Relaxed structures: Im-3m Na(111) on Pm-3m YPd3(111)

1 cell of Na(111) on 1 of YPd3(111), with [01-1] along [10-1]; the film is strained by −2.4% and −2.4% in the plane and +1.8% along its normal. The learned potential PET-MAD placed the film on the substrate, for up to three pairs of terminations. DFT then relaxed up to 6 Å on each side of the interface, with the rest of the substrate held and the rest of the film rigid, and the same atoms of each slab alone.

The interface (Na10Pd15Y5), relaxed in r2SCAN+rVV10:
30
Lattice="5.7742 0 0 -2.8871 5.0006 0 0 0 35.84" pbc="T T F"
Y 0.001 3.341 6.902
Pd 1.441 0.837 7.011
Pd 4.325 0.841 7.011
Pd 2.886 3.338 7.011
Y 5.77 0.002 9.311
Pd -1.433 2.512 9.291
Pd 1.431 2.51 9.292
Pd -0.003 4.99 9.292
Pd 0 1.667 11.648
Y 2.887 1.667 11.648
Pd -1.443 4.167 11.648
Pd 1.444 4.167 11.648
Pd 1.433 0.827 13.998
Pd 4.337 0.829 13.998
Y 0 3.333 13.99
Pd 2.888 3.345 13.998
Pd 2.883 0.014 16.315
Y 5.77 0 16.348
Pd 1.46 2.49 16.313
Pd 4.317 2.494 16.315
Na 2.889 1.666 18.637
Na 0.005 3.331 18.739
Na -2.873 4.996 20.416
Na 2.913 1.658 21.987
Na 0.025 3.326 22.814
Na -2.862 4.992 24.194
Na 2.911 1.657 25.469
Na 0.024 3.323 26.755
Na -2.865 4.993 27.75
Na 2.917 1.665 29.032

The strained slab of Im-3m Na(111) alone (Na10), relaxed in r2SCAN+rVV10:
10
Lattice="5.7742 0 0 -2.8871 5.0006 0 0 0 24" pbc="T T F"
Na 2.898 1.661 6.593
Na 0.009 3.329 7.953
Na -2.878 4.996 8.892
Na 2.898 1.661 10.18
Na 0.009 3.329 11.508
Na -2.871 4.996 12.569
Na 2.902 1.662 13.844
Na 0.015 3.327 15.131
Na -2.874 4.998 16.125
Na 2.908 1.669 17.407
